Relaxed surfaces of BiIn2O5 (C2/c)

Miller indices refer to the conventional cell with roughly a = 11.1 Å, b = 5.8 Å, c = 7.8 Å, beta = 110.9°. A slab's termination, or an adsorbate's site, needn't be the most stable one. Unless it was free, the lattice is the bulk crystal's, which may come from another functional.

A (10-1) slab with N added as an adsorbate (8 Bi, 16 In, 1 N and 40 O atoms), relaxed in RPBE with the first 34 atoms held:
65
Lattice="11.1682 0 0 0 11.6395 0 0 0 21.8846" pbc="T T F"
O 5.89 3.931 6.276
O 0.306 4.799 6.276
O 7.173 1.017 6.91
O 1.868 2.05 6.915
O 7.452 6.68 6.915
O 1.589 7.713 6.91
In 10.895 2.986 7.192
In 5.311 5.743 7.192
O 9.098 9.671 7.436
O 3.514 10.698 7.436
In 5.251 0.152 7.515
In 10.835 8.577 7.515
O 8.874 3.762 7.603
O 3.29 4.968 7.603
Bi 1.387 0.149 7.749
O 10.409 0.977 7.712
O 4.825 7.752 7.712
Bi 6.971 8.58 7.749
Bi 6.897 2.95 7.81
Bi 1.313 5.779 7.81
O 4.962 2.031 8.417
O 10.546 6.698 8.417
In 3.091 2.956 8.476
In 8.675 5.774 8.476
In 3.091 8.775 8.476
In 8.675 11.594 8.476
O 0.89 3.805 8.827
O 6.474 4.924 8.827
O 0.89 9.625 8.827
O 6.474 10.744 8.827
O 2.064 1.19 9.692
O 7.648 1.72 9.692
O 2.064 7.01 9.692
O 7.648 7.54 9.692
O 4.025 9.513 10.25
O 8.782 10.698 10.401
O 3.215 3.784 10.51
O 8.834 4.793 10.456
In 0.95 8.695 10.888
O 10.398 1.998 10.977
In 1.05 3.13 10.958
In 6.683 5.614 10.959
In 6.601 11.505 10.987
O 4.938 6.708 11.287
N 3.17 9.556 11.251
Bi 8.418 2.846 11.499
Bi 2.558 0.184 11.583
Bi 8.368 8.518 11.579
O 4.776 0.836 11.651
O 6.435 3.621 11.747
O 10.499 7.679 11.713
In 9.991 0.091 11.782
Bi 2.939 5.787 11.811
O 0.815 4.975 11.969
O 0.558 10.668 11.953
In 4.422 2.88 12.108
In 9.956 5.64 12.194
O 6.359 9.649 12.222
O 8.088 0.903 12.416
O 2.175 1.974 12.516
O 7.939 6.609 12.456
In 4.745 8.43 12.532
O 2.893 7.61 13.028
O 9.32 3.823 13.081
O 3.88 4.539 13.214

A (10-1) slab with Cl added as an adsorbate (8 Bi, 1 Cl, 16 In and 40 O atoms), relaxed in RPBE with the first 34 atoms held:
65
Lattice="11.1682 0 0 0 11.6395 0 0 0 21.8846" pbc="T T F"
O 5.89 3.931 6.276
O 0.306 4.799 6.276
O 7.173 1.017 6.91
O 1.868 2.05 6.915
O 7.452 6.68 6.915
O 1.589 7.713 6.91
In 10.895 2.986 7.192
In 5.311 5.743 7.192
O 9.098 9.671 7.436
O 3.514 10.698 7.436
In 5.251 0.152 7.515
In 10.835 8.577 7.515
O 8.874 3.762 7.603
O 3.29 4.968 7.603
Bi 1.387 0.149 7.749
O 10.409 0.977 7.712
O 4.825 7.752 7.712
Bi 6.971 8.58 7.749
Bi 6.897 2.95 7.81
Bi 1.313 5.779 7.81
O 4.962 2.031 8.417
O 10.546 6.698 8.417
In 3.091 2.956 8.476
In 8.675 5.774 8.476
In 3.091 8.775 8.476
In 8.675 11.594 8.476
O 0.89 3.805 8.827
O 6.474 4.924 8.827
O 0.89 9.625 8.827
O 6.474 10.744 8.827
O 2.064 1.19 9.692
O 7.648 1.72 9.692
O 2.064 7.01 9.692
O 7.648 7.54 9.692
O 3.255 3.909 10.446
O 8.821 4.792 10.437
O 8.828 10.693 10.392
O 3.189 9.626 10.492
In 1.077 3.05 10.945
O 10.4 2.005 10.965
In 6.611 5.659 10.965
In 1.047 8.699 10.971
In 6.639 11.575 10.956
O 4.803 6.773 11.145
O 4.845 0.956 11.542
Bi 8.431 2.879 11.518
Bi 2.74 0.107 11.586
Bi 2.854 5.822 11.559
O 10.443 7.715 11.608
Bi 8.29 8.559 11.578
In 10.066 0.082 11.74
O 6.429 3.667 11.786
O 0.854 5 11.786
O 6.262 9.62 11.775
O 0.649 10.665 11.914
In 4.377 2.967 12.113
In 9.965 5.705 12.105
In 4.389 8.702 12.051
O 8.149 0.922 12.401
O 2.31 2.034 12.433
O 7.885 6.626 12.411
O 2.426 7.683 12.441
O 9.4 3.892 13.042
O 3.795 4.748 13.071
Cl 3.757 10.219 13.962

A (10-1) slab (12 Bi, 24 In and 60 O atoms, net moment 1.3 μB), relaxed in r2SCAN with the first 36 atoms held:
96
Lattice="10.9562 0 0 0 11.4256 0 0 0 25.2929" pbc="T T F"
O 8.845 4.049 10.841
O 3.367 4.52 10.841
O 8.845 9.762 10.841
O 3.367 10.233 10.841
O 10.005 0.877 11.674
O 4.527 1.98 11.674
O 10.005 6.59 11.674
O 4.527 7.692 11.674
In 7.833 0.038 12.026
In 2.355 2.818 12.026
In 7.833 5.751 12.026
In 2.355 8.531 12.026
O 0.55 3.757 12.424
O 6.028 4.812 12.424
O 0.55 9.47 12.424
O 6.028 10.525 12.424
Bi 4.04 0 12.646
Bi 9.519 2.856 12.646
Bi 4.04 5.713 12.646
Bi 9.519 8.569 12.646
O 2.053 0.901 12.869
O 7.531 1.956 12.869
O 2.053 6.614 12.869
O 7.531 7.669 12.869
In 5.726 2.894 13.267
In 0.248 5.675 13.267
In 5.726 8.607 13.267
In 0.248 11.388 13.267
O 3.554 3.733 13.619
O 9.032 4.836 13.619
O 3.554 9.446 13.619
O 9.032 10.549 13.619
O 4.714 1.193 14.452
O 10.192 1.663 14.452
O 4.714 6.906 14.452
O 10.192 7.376 14.452
O 1.645 0.968 7.552
O 7.123 1.891 7.553
O 3.11 3.616 8.189
O 8.375 4.798 8.167
O 2.895 9.486 8.166
O 8.588 10.666 8.188
In 6.576 0.125 8.49
In 1.098 2.733 8.49
O 4.805 6.674 8.667
O 10.282 7.61 8.668
O 4.556 0.753 8.816
O 10.035 2.104 8.816
In 6.508 5.641 8.839
In 1.029 8.643 8.84
Bi 8.081 2.896 9.034
Bi 2.684 5.544 8.962
Bi 8.161 8.738 8.961
Bi 2.603 11.388 9.032
O 0.617 4.693 9.062
O 6.094 9.591 9.064
In 9.833 0.156 9.628
In 4.356 2.701 9.63
O 6.163 3.731 9.555
In 9.843 5.741 9.605
In 4.363 8.542 9.602
O 0.685 10.554 9.556
O 7.683 1.032 10.125
O 2.204 1.823 10.126
O 7.776 6.638 10.122
O 2.299 7.646 10.121
O 5.782 3.78 15.172
O 0.305 4.788 15.171
O 5.877 9.603 15.167
O 0.398 10.393 15.168
O 7.396 0.872 15.737
In 3.717 2.884 15.691
In 9.194 5.684 15.688
O 1.918 7.695 15.738
In 3.725 8.724 15.663
In 9.204 11.269 15.665
O 1.987 1.834 16.229
O 7.464 6.733 16.231
Bi 5.478 0.038 16.261
Bi 10.876 2.688 16.332
Bi 5.397 5.881 16.331
Bi 0 8.529 16.258
In 7.052 2.782 16.452
In 1.573 5.785 16.454
O 9.003 9.321 16.477
O 3.525 10.672 16.476
O 8.755 3.816 16.625
O 3.276 4.751 16.626
In 6.983 8.693 16.803
In 1.505 11.301 16.803
O 10.449 0.76 17.105
O 5.186 1.939 17.127
O 10.663 6.628 17.126
O 4.971 7.81 17.104
O 0.957 9.535 17.74
O 6.436 10.458 17.741

A (110) slab (12 Bi, 24 In and 60 O atoms), relaxed in r2SCAN with the first 40 atoms held:
96
Lattice="7.708 0 0 -3.8288 11.748 0 0 0 29.4356" pbc="T T F"
O 3.368 4.911 12.066
O -2.4 10.785 12.066
Bi 0 2.778 12.222
Bi 3.854 2.778 12.222
Bi -1.914 8.652 12.222
Bi 1.94 8.652 12.222
O 4.34 0.645 12.378
O -1.429 6.519 12.378
O 5.781 3.358 13.264
O 0.013 9.232 13.264
O 0.741 4.436 13.565
O 2.681 10.31 13.565
O 0.486 1.521 13.952
In 2.684 5.339 14.022
O 2.425 7.395 13.952
In -3.085 11.213 14.022
In -1.17 5.376 14.088
In 0.769 11.25 14.088
O 3.113 3.045 14.339
O -2.655 8.919 14.339
O 4.595 5.289 15.097
O -1.173 11.163 15.097
In 1.17 2.958 15.347
In 3.11 8.832 15.347
In 5.024 2.995 15.414
In -0.744 8.869 15.414
O 5.283 0.939 15.483
O -0.486 6.813 15.483
O -0.741 3.898 15.871
O 1.199 9.772 15.871
O 1.927 4.976 16.171
O 3.867 10.85 16.171
O 1.429 1.815 17.058
O 3.368 7.689 17.058
Bi 0 5.556 17.214
Bi 3.854 5.556 17.214
Bi -1.914 11.43 17.214
Bi 1.94 11.43 17.214
O 4.34 3.423 17.37
O -1.429 9.297 17.37
Bi 0.845 5.166 7.329
O -0.684 3.851 7.485
Bi -0.029 11.648 7.476
O 0.417 9.721 7.608
O 5.545 0.729 8.4
O -0.059 6.554 8.562
O 0.917 1.521 8.663
O 2.626 7.486 8.711
O -3.09 10.175 8.661
In 6.745 2.444 8.936
O 2.17 4.452 8.875
In 4.523 8.26 9.128
In 0.819 8.427 9.127
In 2.562 2.478 9.354
O 3.124 0.215 9.491
O 4.864 6.222 9.536
In -2.824 11.594 10.06
O 4.52 2.601 10.204
In 2.921 5.936 10.21
O -1.176 8.395 10.283
In -0.973 5.997 10.37
In 5.082 0.227 10.451
O -0.507 3.951 10.498
O 1.495 9.89 10.611
O 7.033 1.058 10.876
O 1.236 7.018 11.107
O 1.962 2.304 11.425
O 3.865 8.235 11.409
O 3.807 0.156 18.011
O -1.926 5.974 18.026
O 0.703 7.19 18.329
O 6.443 1.402 18.559
O 0.444 4.318 18.824
O 2.447 10.257 18.938
In 0.686 2.233 18.984
In 2.913 8.211 19.065
O 3.116 5.813 19.153
In -0.982 8.272 19.225
O -2.581 11.607 19.232
In 4.764 2.614 19.376
O 2.644 2.245 19.945
O 4.783 7.987 19.9
In -0.622 11.73 20.082
In 1.121 5.781 20.309
In 5.124 5.948 20.307
In 6.732 0.016 20.5
O -0.231 9.756 20.561
O -0.687 6.722 20.725
O 4.851 0.939 20.773
O 5.03 4.033 20.775
O 1.999 7.654 20.874
O 0.224 1.731 21.036
O 1.522 4.487 21.828
Bi 1.969 2.56 21.96
O 2.623 10.357 21.95
Bi 1.094 9.042 22.106
